Relaxed structures: amorphous SiO2/HfO2 with an oxide layer of 75% Te and 25% Ti

Each slab has the added oxide between SiO2 below and HfO2 above. Learned potentials melted, quenched and relaxed it. DFT then relaxed only its middle, for up to 12 steps.

A slab (Hf24O112Si24Te6Ti2), relaxed in r2SCAN:
168
Lattice="10.5 0 0 0 10.5 0 0 0 30" pbc="T T F"
O 7.487 4.775 5.396
O 4.785 4.361 5.505
O 6.222 2.207 5.668
O 9.976 4.324 5.83
O 2.153 3.563 5.865
O 9.567 6.902 5.861
Si 6.265 3.812 5.955
O 1.538 8.068 6.082
O 0.274 1.742 6.155
Si 8.825 5.439 6.159
O 6.051 10.086 6.228
O 8.296 1.01 6.322
O 9.984 9.557 6.25
Si 0.625 3.317 6.4
Si 3.409 4.463 6.388
O 2.889 5.972 6.41
O 4.306 8.141 6.485
Si 10.488 8.053 6.599
Si 9.77 0.587 6.743
Si 6.728 1.001 6.652
Si 2.859 7.511 6.85
Si 5.507 8.925 7.231
O 6.395 3.799 7.575
O 8.242 5.737 7.646
O 6.797 7.999 7.669
O 3.838 4.085 7.922
O 0.604 3.731 7.954
O 9.853 0.628 8.35
O 6.477 1.127 8.28
O 0.049 7.833 8.251
O 2.609 7.785 8.434
Si 7.15 6.618 8.463
Si 5.287 4.387 8.584
O 4.895 9.647 8.55
O 5.663 5.964 8.651
Si 1.279 8.095 9.282
Si 5.752 0.23 9.438
Si 0.933 3.302 9.532
Si 0.114 0.333 9.727
O 1.231 9.661 9.679
O 7.919 6.891 9.839
O 0.896 1.729 9.943
O 2.401 3.768 9.982
O 5.064 3.987 10.11
O 6.605 9.705 10.352
O 5.128 1.257 10.553
O 10.418 4.009 10.604
O 1.256 7.085 10.557
O 9.477 10.406 10.789
Si 3.633 4.2 10.908
Si 7.906 6.934 11.436
O 3.389 5.675 11.462
Si 5.264 2.158 11.926
O 6.522 7.588 11.938
O 9.097 7.955 11.931
Si 6.356 9.187 11.871
O 6.686 2.959 12.019
O 7.873 5.434 12.011
O 3.954 3.121 12.086
Si 0.027 4.073 12.23
Si 9.113 9.606 12.159
Te 1.917 6.841 12.333
O 4.875 9.386 12.461
O 1.42 8.696 12.597
O 0.359 5.619 12.657
O 7.581 9.932 12.651
O 1.22 3.122 12.836
Si 7.646 4.023 12.765
O 9.164 3.479 12.881
O 10.127 10.17 13.248
O 5.12 1.273 13.278
O 2.773 0.013 13.58
Si 4.392 10.366 13.661
Si 1.168 9.9 13.801
O 6.985 4.288 14.237
Te 2.04 2.405 14.418
O 0.915 0.971 14.727
O 0.985 8.955 15.144
O 4.919 9.912 15.1
O 8.536 8.768 15.196
Te 9.606 7.324 15.444
O 1.219 3.441 15.743
O 8.95 3.395 15.872
O 8.026 6.205 16.008
Te 7.409 4.4 16.109
Te 7.929 0.095 16.295
O 3.182 8.1 16.604
Hf 1.599 9.122 17.036
Hf 4.694 9.341 17.014
Ti 10.408 3.504 17.128
O 6.813 9.312 17.149
O 3.063 0.144 17.169
O 9.621 0.248 17.188
O 10.296 7.793 17.156
O 10.224 5.189 17.375
O 6.995 1.43 17.478
O 9.237 2.838 18.478
O 1.311 2.452 18.582
O 7.848 4.875 18.608
O 4.607 7.959 18.734
O 1.625 7.799 18.782
O 4.944 10.447 18.841
O 4.796 2.343 18.879
O 4.72 5.155 18.908
Hf 10.428 6.561 18.95
O 1.238 10.33 18.852
Hf 3.089 1.232 19.018
O 1.599 5.282 19.045
Te 6.762 6.424 19.11
O 8.471 7.354 19.113
Hf 10.086 1.076 19.154
Ti 6.442 1.171 19.208
O 8.251 0.158 19.356
Hf 3.242 6.501 19.352
O 6.77 2.685 20.329
Hf 4.837 3.787 20.343
Hf 8.499 3.801 20.271
Hf 1.345 3.781 20.398
Hf 4.877 9.114 20.434
O 3.029 2.7 20.547
Hf 8.423 9.013 20.475
Hf 1.436 9.081 20.489
O 10.04 5.216 20.632
O 6.593 7.963 20.569
O 10.263 7.954 20.553
O 3.114 0.018 20.73
O 10.162 2.596 20.71
O 6.684 5.293 20.781
O 3.155 7.908 20.846
O 6.413 0.018 20.899
O 3.213 5.201 20.949
O 10.219 10.424 20.906
O 1.379 4.096 22.522
O 4.882 4.093 22.521
O 8.376 4.095 22.52
O 1.383 9.346 22.526
O 4.877 9.344 22.52
O 8.378 9.344 22.523
O 1.379 1.374 22.718
O 4.877 1.372 22.719
O 8.379 1.371 22.717
O 1.38 6.624 22.717
O 4.88 6.622 22.715
O 8.38 6.623 22.717
Hf 3.128 0.259 23.008
Hf 6.627 0.26 23.005
Hf 10.129 0.261 23.008
Hf 3.129 5.51 23.003
Hf 6.628 5.51 23.003
Hf 10.128 5.511 23.004
Hf 1.379 2.847 24.107
Hf 4.878 2.847 24.108
Hf 8.378 2.847 24.105
Hf 1.381 8.095 24.109
Hf 4.88 8.096 24.105
Hf 8.379 8.096 24.108
O 3.127 1.7 24.534
O 6.629 1.701 24.529
O 10.128 1.702 24.532
O 3.13 4.142 24.479
O 6.629 4.144 24.481
O 10.126 4.143 24.478
O 3.131 6.949 24.53
O 6.63 6.95 24.529
O 10.13 6.95 24.531
O 3.132 9.391 24.485
O 6.626 9.393 24.48
O 10.128 9.392 24.483

A slab (Hf24O112Si24Te6Ti2), relaxed in r2SCAN:
168
Lattice="10.5 0 0 0 10.5 0 0 0 30" pbc="T T F"
O 8.751 1.072 5.334
O 0.899 1.515 5.45
O 9.747 3.645 5.541
O 7.981 8.925 5.611
O 6.188 0.344 5.811
O 9.071 6.394 5.817
O 3.649 1.097 5.865
Si 9.928 2.061 5.921
Si 7.746 10.481 6.051
O 7.373 4.471 6.19
Si 8.949 4.845 6.323
Si 2.13 1.106 6.449
Si 8.864 7.868 6.492
O 10.311 8.581 6.572
Si 5.07 1.144 6.664
O 5.533 2.681 6.83
O 1.906 10.106 7.025
Si 6.373 3.944 7.34
O 9.815 1.931 7.55
O 2.064 2.247 7.582
O 8.029 0.079 7.656
O 5.334 5.141 7.681
Si 0.784 9.171 7.709
O 9.45 4.824 7.88
O 8.181 7.773 7.978
O 4.922 0.519 8.164
O 1.421 7.861 8.394
Si 9.256 0.728 8.489
O 7.304 3.575 8.634
O 10.433 10.126 8.721
O 3.167 4.187 8.831
Si 4.35 5.271 8.95
Si 2.384 2.801 9.045
O 3.718 6.763 9.029
Si 8.527 4.511 9.186
Si 2.268 7.23 9.608
Si 7.877 7.47 9.557
Si 4.591 0.82 9.72
O 7.917 5.883 9.726
O 1.008 2.929 9.809
O 8.71 1.177 9.923
O 3.307 1.779 9.866
O 5.206 4.889 10.24
O 6.42 7.844 10.226
O 4.264 9.855 10.233
O 1.577 5.968 10.372
O 9.303 3.942 10.468
O 8.958 8.156 10.583
O 5.69 1.462 10.717
O 2.38 8.279 10.815
Si 0.146 3.299 11.094
Si 8.846 1.228 11.536
Si 3.514 9.198 11.476
Si 5.003 4.933 11.827
Si 6.061 7.668 11.827
O 10.217 1.987 11.924
Si 1.867 5.527 11.924
O 0.991 4.188 12.119
Si 8.784 8.677 12.131
Si 6.013 2.013 12.22
O 7.65 2.075 12.211
O 3.439 5.208 12.176
O 4.646 8.326 12.236
O 8.937 10.272 12.173
O 5.477 3.537 12.435
O 5.94 6.134 12.354
O 2.786 10.248 12.423
O 7.279 8.335 12.646
O 1.385 6.593 13.014
O 9.831 8.092 13.184
O 5.514 1.194 13.501
O 9.477 5.583 13.711
Si 0.044 6.835 13.91
Ti 2.344 0.354 14.074
O 2.046 2.119 14.219
Te 8.864 4.252 14.93
O 0.97 9.93 14.887
Te 7.054 1.101 15.144
Te 3.36 3.339 15.073
O 3.608 0.073 15.287
O 2.103 4.698 15.256
O 0.414 6.929 15.449
O 7.518 5.202 15.736
O 6.517 2.713 15.969
O 4.654 4.917 16.072
Te 4.571 6.857 16.196
O 8.621 0.795 16.344
O 5.989 0.145 16.385
O 10.037 4.386 16.36
O 3.108 2.558 16.738
Te 0.688 10.368 16.732
Hf 1.125 5.583 16.788
Ti 4.153 10.358 17.021
O 2.894 6.78 17.105
O 10.196 8.869 17.218
Hf 6.3 4.292 17.27
O 6.017 6.511 17.417
O 2.341 9.608 17.415
O 4.683 8.609 17.453
Te 7.879 10.465 18.118
O 1.529 4.342 18.41
O 4.171 0.993 18.486
O 7.665 1.751 18.593
O 0.774 6.726 18.611
O 1.231 1.562 18.71
O 4.822 3.812 18.718
O 7.66 4.494 18.699
Hf 2.84 2.793 18.82
O 7.989 7.473 19.024
Hf 2.713 7.883 19.087
Hf 5.901 7.887 19.126
Hf 9.927 8.19 19.179
O 4.315 6.538 19.262
O 6.376 9.881 19.45
O 9.379 10.194 19.381
O 1.149 9.152 19.842
O 4.108 9.005 20.002
Hf 0.763 0.603 20.323
Hf 7.946 2.791 20.282
Hf 1.003 5.273 20.302
Hf 8.056 5.771 20.328
Hf 4.732 0.392 20.373
O 9.582 4.382 20.422
O 2.819 4.117 20.52
Hf 4.698 4.982 20.453
O 2.819 1.376 20.732
O 2.329 6.81 20.764
O 6.245 6.821 20.829
O 9.822 6.909 20.81
O 6.237 1.679 20.87
O 9.688 1.775 20.876
O 6.587 4.28 20.866
O 0.993 0.367 22.49
O 4.494 0.362 22.487
O 7.998 0.361 22.488
O 1 5.618 22.495
O 4.492 5.61 22.492
O 7.994 5.612 22.49
O 0.996 2.895 22.681
O 4.495 2.888 22.684
O 7.997 2.888 22.684
O 0.997 8.143 22.683
O 4.495 8.137 22.686
O 7.997 8.138 22.684
Hf 2.743 1.777 22.97
Hf 6.245 1.775 22.971
Hf 9.747 1.775 22.973
Hf 2.745 7.025 22.978
Hf 6.245 7.024 22.975
Hf 9.748 7.026 22.974
Hf 0.997 4.361 24.076
Hf 4.495 4.359 24.075
Hf 7.996 4.359 24.073
Hf 0.997 9.613 24.074
Hf 4.497 9.611 24.072
Hf 7.997 9.611 24.073
O 2.744 0.405 24.442
O 6.245 0.403 24.444
O 9.744 0.404 24.448
O 6.244 5.652 24.448
O 9.743 5.653 24.445
O 2.744 3.211 24.499
O 6.246 3.211 24.498
O 9.748 3.212 24.501
O 2.746 5.654 24.454
O 2.746 8.465 24.502
O 6.246 8.462 24.498
O 9.747 8.462 24.501

A slab (Hf24O112Si24Te6Ti2), relaxed in r2SCAN:
168
Lattice="10.5 0 0 0 10.5 0 0 0 30" pbc="T T F"
O 8.5 3.417 5.001
O 6.526 1.433 5.519
Si 7.221 2.867 5.92
O 3.839 0.305 6.089
O 5.876 3.805 6.133
Si 9.366 3.855 6.39
Si 5.399 0.698 6.486
O 9.153 5.465 6.543
O 0.466 3.497 6.61
O 6.089 9.77 6.753
O 1.533 9.385 6.94
Si 2.679 0.043 7.237
O 3.312 3.668 7.234
O 8.234 2.994 7.273
O 7.688 7.738 7.331
Si 4.943 3.433 7.444
O 1.906 1.447 7.469
Si 1.785 3.06 7.535
O 5.182 1.82 7.676
Si 8.811 6.591 7.664
O 10.291 7.312 7.856
Si 6.584 8.789 7.921
Si 1.046 8.331 8.119
O 5.242 8.067 8.543
O 5.672 4.279 8.624
O 2.461 7.602 8.562
O 3.459 9.999 8.583
O 8.081 5.749 8.861
O 1.367 3.552 9.032
O 7.314 9.8 8.97
Si 3.756 8.474 9.114
O 0.505 9.265 9.333
Si 6.892 4.838 9.522
O 8.518 1.242 10.226
O 7.734 3.723 10.323
Si 7.811 10.307 10.393
O 6.122 5.829 10.528
Si 1.249 3.574 10.634
O 3.812 8.46 10.71
Si 10.491 9.063 10.92
O 8.901 9.243 10.877
Si 8.676 2.618 11.039
O 10.252 3.015 10.992
O 1.3 5.105 11.127
Te 9.963 5.899 11.191
O 2.436 2.74 11.328
O 0.375 7.526 11.32
O 6.573 10.382 11.399
O 8.235 6.842 11.824
O 4.794 1.743 11.871
Si 6.696 6.414 11.913
O 0.471 9.885 12.245
Si 4.285 8.36 12.252
Si 3.642 2.74 12.411
O 5.707 7.585 12.393
Si 5.592 0.494 12.524
O 8.182 2.528 12.559
O 4.255 4.203 12.728
O 4.531 9.828 12.891
O 6.684 5.195 13.011
O 9.991 5.309 12.982
O 3.119 7.584 13.035
O 9.013 0.394 13.749
O 6.454 1.001 13.795
O 3.112 2.14 13.826
Si 10.44 10.118 13.824
Si 7.974 1.619 13.912
O 0.807 3.316 14.292
Te 5.462 4.572 14.308
Si 0.403 4.878 14.262
O 1.009 0.674 14.44
O 1.728 5.763 14.393
Si 2.932 6.853 14.464
Si 1.756 2.041 14.692
O 4.317 5.999 14.742
O 10.304 8.876 14.835
Te 8.358 6.444 15.081
O 8.067 2.594 15.179
O 9.797 5.167 15.432
O 6.698 5.66 15.525
O 2.774 7.893 15.64
O 2.19 2.155 16.273
O 8.573 7.271 16.693
Te 8.967 2.947 17.022
Te 2.867 3.802 16.991
Hf 9.986 8.784 16.956
O 8.569 10.066 17.053
O 8.03 4.513 17.357
O 1.298 9.674 17.443
O 1.219 4.378 17.491
Te 5.635 7.799 17.48
Ti 2.425 8.163 17.488
O 4.31 9.215 17.628
O 1.032 7.108 17.684
O 4.107 6.643 17.79
O 7.749 1.923 17.923
O 3.446 3.426 18.721
O 6.298 6.439 18.941
O 6.419 8.904 18.938
Hf 8.049 0.128 18.951
O 9.957 1.049 19.112
O 9.68 3.753 19.131
O 9.733 9.012 19.066
O 2.739 0.867 19.219
O 6.081 0.878 19.237
O 9.53 6.332 19.221
O 6.157 3.91 19.369
Hf 7.938 5.033 19.441
Hf 0.706 5.284 19.353
O 2.632 8.606 19.493
Hf 4.446 10.323 19.518
Hf 4.582 5.249 19.561
O 2.64 5.823 19.647
Hf 0.998 10.322 19.56
O 8.034 1.364 20.736
Hf 2.765 2.44 20.701
Hf 6.257 2.384 20.688
Hf 9.784 2.424 20.693
Hf 9.59 7.795 20.71
Ti 2.604 7.36 20.843
Hf 6.329 7.82 20.752
O 1.032 3.908 20.936
O 4.526 6.712 20.929
O 1.047 1.358 21.019
O 4.448 1.396 21.003
O 7.86 6.545 20.98
O 0.856 6.669 20.959
O 8.037 3.858 21.133
O 4.303 3.953 21.146
O 7.95 9.147 21.079
O 4.714 9.236 21.132
O 0.77 9.181 21.188
O 2.712 2.752 22.796
O 6.209 2.756 22.799
O 9.715 2.76 22.794
O 2.714 8.004 22.787
O 6.214 8.007 22.791
O 9.713 8.009 22.795
O 2.715 0.03 22.99
O 6.216 0.035 22.984
O 9.715 0.035 22.982
O 2.713 5.278 22.983
O 6.215 5.282 22.986
O 9.712 5.286 22.993
Hf 0.96 4.167 23.278
Hf 4.463 4.163 23.277
Hf 7.964 4.17 23.28
Hf 0.964 9.418 23.273
Hf 4.465 9.417 23.274
Hf 7.965 9.418 23.274
Hf 2.714 1.501 24.38
Hf 6.215 1.5 24.38
Hf 9.715 1.502 24.376
Hf 2.715 6.751 24.371
Hf 6.215 6.754 24.375
Hf 9.714 6.756 24.38
O 7.966 2.794 24.75
O 0.966 8.046 24.746
O 4.463 8.046 24.745
O 7.963 8.048 24.748
O 0.963 0.352 24.802
O 4.467 0.354 24.801
O 7.965 0.353 24.802
O 0.96 2.794 24.752
O 4.46 2.796 24.756
O 0.966 5.605 24.804
O 4.464 5.605 24.797
O 7.962 5.606 24.808

A slab (Hf24O112Si24Te6Ti2), relaxed in r2SCAN:
168
Lattice="10.5 0 0 0 10.5 0 0 0 30" pbc="T T F"
O 1.021 2.878 5.385
O 8.848 3.365 5.365
O 9.662 0.844 5.515
O 8.934 8.699 5.512
O 3.728 3.622 5.55
O 1.872 5.429 5.572
O 8.555 5.945 5.594
O 6.349 4.383 5.847
O 5.6 1.878 5.853
Si 10.038 2.383 5.905
Si 2.183 3.877 5.98
Si 7.954 4.515 6.111
O 3.03 7.819 6.199
Si 8.817 10.15 6.247
Si 5.149 3.364 6.299
Si 9.135 7.288 6.314
O 4.617 9.996 6.367
O 7.244 10.468 6.364
Si 1.817 6.752 6.527
O 0.26 7.228 6.492
Si 5.798 0.552 6.744
Si 4.233 8.568 7.034
O 5.679 7.827 7.229
O 10.024 2.492 7.533
O 2.139 3.711 7.601
O 8.171 4.303 7.726
O 8.223 7.359 7.673
O 9.385 9.998 7.748
O 4.959 3.397 7.926
O 2.187 6.271 8.038
O 5.723 0.973 8.326
Si 6.803 7.678 8.398
Si 9.48 3.697 8.475
O 3.749 8.803 8.548
O 1.15 9.013 8.546
O 0.044 4.913 8.577
Si 1.66 4.864 8.634
Si 10.202 9.527 9.03
Si 5.116 2.258 9.071
O 6.509 6.281 9.159
Si 2.46 8.938 9.505
O 6.902 8.914 9.451
O 3.647 1.982 9.618
O 10.269 0.41 9.869
O 9.382 2.99 9.927
O 2.384 4.837 10.082
O 9.367 8.567 10.103
O 6.043 2.595 10.347
O 2.496 10.3 10.326
Si 10.29 1.815 10.636
O 2.206 7.792 10.624
Si 2.707 1.341 10.733
O 1.364 2.23 10.676
Si 6.272 6.186 10.744
Si 7.865 8.682 10.773
O 4.655 6.342 10.874
Si 3.461 5.273 11.22
O 7.274 7.29 11.391
O 6.707 4.812 11.452
Si 5.777 3.488 11.68
O 4.207 3.933 11.697
O 7.731 9.734 11.987
O 9.802 1.67 12.137
O 3.357 1.179 12.213
Si 2.171 7.553 12.235
O 2.674 6.016 12.432
O 0.659 7.498 12.854
O 2.992 8.727 12.972
O 6.134 2.841 13.073
Te 9.899 6.08 13.158
O 5.528 10.251 13.358
Ti 3.733 10.364 13.383
Si 7.134 10.164 13.455
O 8.673 7.359 13.681
O 7.871 1.023 13.896
Hf 10.024 1.373 14.042
O 1.393 2.18 14.074
O 9.951 9.802 14.315
Hf 7.085 2.792 14.802
O 7.327 9.146 14.764
O 9.187 2.961 14.929
O 10.37 5.599 14.866
O 3.098 0.383 14.996
O 7.565 4.748 15.32
Te 9.036 8.572 15.348
Si 2.032 1.561 15.422
O 0.598 0.929 15.994
O 5.354 3.579 15.96
O 6.842 1.47 16.302
Hf 9.568 4.412 16.439
O 2.744 2.482 16.531
Te 6.431 5.363 16.856
O 0.888 4.612 17.004
O 8.997 9.785 17.203
O 8.304 5.969 17.316
O 3.309 5.911 17.399
Te 5.533 2.286 17.467
O 9.422 2.545 17.504
Ti 10.029 0.812 17.572
O 7.059 3.714 17.735
Hf 2.591 4.022 17.775
Te 2.636 7.446 18.201
O 1.135 0.568 18.458
O 4.56 3.811 18.607
O 6.268 5.989 18.93
O 4.251 7.99 18.885
O 9.651 4.512 19.022
O 9.662 7.726 19.024
O 9.036 0.802 19.252
O 3.662 0.738 19.423
O 6.533 1.992 19.422
Hf 8.453 2.771 19.372
Hf 8.294 6.061 19.44
Hf 8.431 9.371 19.409
O 1.877 3.517 19.556
O 1.766 6.548 19.667
O 6.497 9.809 19.66
Te 1.934 0.621 20.15
O 1.856 9.231 20.221
Hf 5.493 4.329 20.415
O 7.487 4.343 20.426
O 7.514 7.674 20.395
Hf 5.519 7.858 20.484
Hf 5.325 0.744 20.591
Hf 0.432 4.314 20.593
Hf 0.404 7.87 20.644
O 9.761 2.766 20.982
O 9.627 9.399 21.045
O 4.672 6.051 21.081
O 9.869 6.071 21.088
O 4.635 2.618 21.169
O 4.532 9.473 21.218
O 0.508 0.806 22.741
O 0.508 4.301 22.744
O 0.509 7.806 22.742
O 5.761 0.809 22.76
O 5.759 4.307 22.759
O 5.761 7.803 22.759
O 3.233 0.805 22.947
O 8.479 0.802 22.944
O 3.234 4.301 22.95
O 8.479 4.303 22.938
O 3.235 7.806 22.949
O 8.48 7.802 22.935
Hf 4.351 2.553 23.245
Hf 9.597 2.553 23.222
Hf 4.351 6.054 23.243
Hf 9.599 6.053 23.222
Hf 4.349 9.556 23.242
Hf 9.597 9.552 23.221
Hf 1.756 0.802 24.33
Hf 7.016 0.801 24.342
Hf 1.76 4.3 24.332
Hf 7.016 4.302 24.339
Hf 1.76 7.804 24.33
Hf 7.017 7.8 24.337
O 0.466 2.552 24.697
O 5.721 2.557 24.719
O 0.467 6.054 24.697
O 5.72 6.054 24.719
O 0.464 9.558 24.696
O 5.72 9.556 24.714
O 2.908 2.55 24.767
O 8.164 2.554 24.755
O 2.906 6.053 24.759
O 8.165 6.053 24.753
O 8.164 9.547 24.756
O 2.905 9.553 24.763

A slab (Hf24O112Si24Te6Ti2), relaxed in r2SCAN:
168
Lattice="10.5 0 0 0 10.5 0 0 0 30" pbc="T T F"
O 0.058 4.29 5.226
O 0.013 8.662 5.218
O 9.067 2.102 5.334
O 8.322 10.027 5.296
O 1.52 6.485 5.468
O 8.272 7.332 5.491
O 6.614 1.457 5.615
O 2.605 4.09 5.591
O 2.578 8.879 5.557
O 8.034 4.657 5.688
Si 9.26 3.594 5.894
Si 1.286 8.006 5.946
Si 9.034 8.709 5.867
Si 8.101 0.973 5.97
Si 1.323 4.971 5.965
O 4.821 10.1 5.981
O 4.25 2.17 6.075
O 4.728 7.453 6.112
O 4.949 4.838 6.413
Si 3.943 8.838 6.407
Si 5.319 1.043 6.471
Si 3.852 3.66 6.503
Si 8.076 6.075 6.495
Si 5.199 6.271 7.117
O 6.773 6.34 7.379
O 9.481 3.463 7.512
O 9.126 8.83 7.492
O 8.233 0.871 7.593
O 1.112 4.947 7.593
O 9.29 6.03 7.576
O 1.049 8.034 7.558
O 3.565 8.89 7.986
O 5.707 0.946 8.061
O 3.523 3.583 8.063
Si 10.117 4.784 8.216
Si 10.39 8.672 8.494
O 4.507 6.543 8.565
Si 7.152 0.854 8.812
O 1.491 1.993 8.84
O 0.39 10.083 9.127
Si 3.926 7.902 9.226
Si 2.778 2.92 9.299
O 9.975 7.663 9.667
O 7.278 10.039 9.736
O 10.152 4.726 9.778
Si 0.724 0.968 9.877
O 7.362 2.071 9.881
O 5.104 8.643 10.011
O 3.738 1.976 10.245
O 2.324 4.158 10.241
O 2.757 7.599 10.304
O 9.869 1.666 10.401
O 7.453 7.666 10.726
Si 6.505 8.976 10.684
Si 8.48 2.164 11.048
Si 9.058 7.675 10.989
O 1.668 0.803 11.211
Si 9.823 4.759 11.335
O 8.633 3.699 11.578
Si 3.07 1.521 11.675
O 9.342 6.242 11.739
Si 2.205 4.331 11.845
Si 2.632 7.388 11.936
O 9.4 8.959 11.865
O 0.612 4.349 12.213
O 6.126 9.497 12.18
O 2.833 5.774 12.257
O 8.136 1.324 12.412
O 3.949 0.461 12.516
O 2.835 2.949 12.48
O 1.23 7.919 12.49
O 3.837 8.239 12.629
Si 4.692 9.573 12.963
Ti 10.356 8.769 13.469
O 10.186 0.086 13.889
Te 9.146 1.667 14.04
Te 8.022 6.085 14.212
O 8.899 7.776 14.16
O 7.396 3.509 14.389
O 4.971 9.576 14.579
O 0.807 8.362 15.092
O 7.899 0.84 15.185
Te 5.885 2.781 15.164
O 2.858 1.736 15.361
O 4.993 4.443 15.394
O 9.258 5.39 15.396
O 6.683 6.768 15.362
Te 6.445 8.798 15.732
Te 3.439 0.768 16.749
O 9.37 2.634 16.678
Ti 0.588 8.628 16.777
Te 3.877 5.139 16.888
O 1.944 10.063 16.916
O 6.465 2.586 16.969
O 5.239 8.181 16.997
Hf 9.764 4.545 17.136
Hf 8.317 1.036 17.248
O 1.19 4.255 17.165
O 9.898 10.059 17.242
O 0.126 6.943 17.433
O 6.895 10.035 17.424
O 3.706 3.419 17.593
O 5.279 5.315 18.148
O 2.502 1.504 18.324
O 8.069 4.837 18.297
Hf 0.905 0.282 18.737
Hf 1.97 3.46 18.817
O 2.783 5.561 18.827
O 1.475 8.612 18.833
Hf 6.517 3.711 18.912
O 7.748 2.008 18.964
Hf 5.864 8.87 18.951
O 0.311 2.259 19.143
O 4.215 9.958 19.141
O 10.305 4.953 19.318
Hf 0.96 6.601 19.271
O 7.64 7.688 19.276
O 9.519 0.192 19.645
O 4.612 7.537 19.935
Hf 8.441 5.845 20.149
Hf 3.033 8.859 20.235
Hf 9.175 2.199 20.348
Hf 4.421 5.499 20.267
O 6.452 5.597 20.269
Hf 8.662 9.043 20.314
O 5.184 3.534 20.403
O 9.93 7.387 20.395
O 6.857 9.95 20.398
O 1.615 10.47 20.593
O 2.28 3.888 20.794
O 7.994 3.773 20.918
O 2.19 6.997 20.997
O 8.27 1.272 21.882
O 0.218 1.906 21.964
O 3.312 9.505 22.1
O 0.076 5.133 22.214
O 8.295 6.167 22.231
O 4.878 5.381 22.347
O 8.467 8.997 22.287
O 5.782 8.755 22.428
Hf 1.671 0.204 22.628
Hf 1.385 3.55 22.593
Hf 6.37 3.862 22.614
Hf 6.811 0.101 22.696
O 5.675 1.94 22.768
Hf 1.277 6.811 22.85
O 0.819 8.78 22.965
O 2.698 2.1 23.12
Hf 6.949 7.284 23.376
Hf 9.369 1.786 23.538
O 2.313 5.006 23.599
O 8.003 3.281 23.66
Hf 9.158 5.093 23.756
Hf 4.157 8.92 23.831
Hf 9.542 9.064 23.997
O 0.19 0.336 24.149
O 6.88 5.357 24.062
O 2.861 7.334 24.057
O 8.191 0.242 24.204
Hf 4.284 1.691 24.201
O 10.465 3.474 24.181
Hf 4.168 5.594 24.162
O 10.241 6.753 24.242
O 5.475 0.001 24.322
O 2.962 10.483 24.361
O 5.246 7.307 24.595
O 4.615 3.641 24.676
O 8.008 8.042 24.768
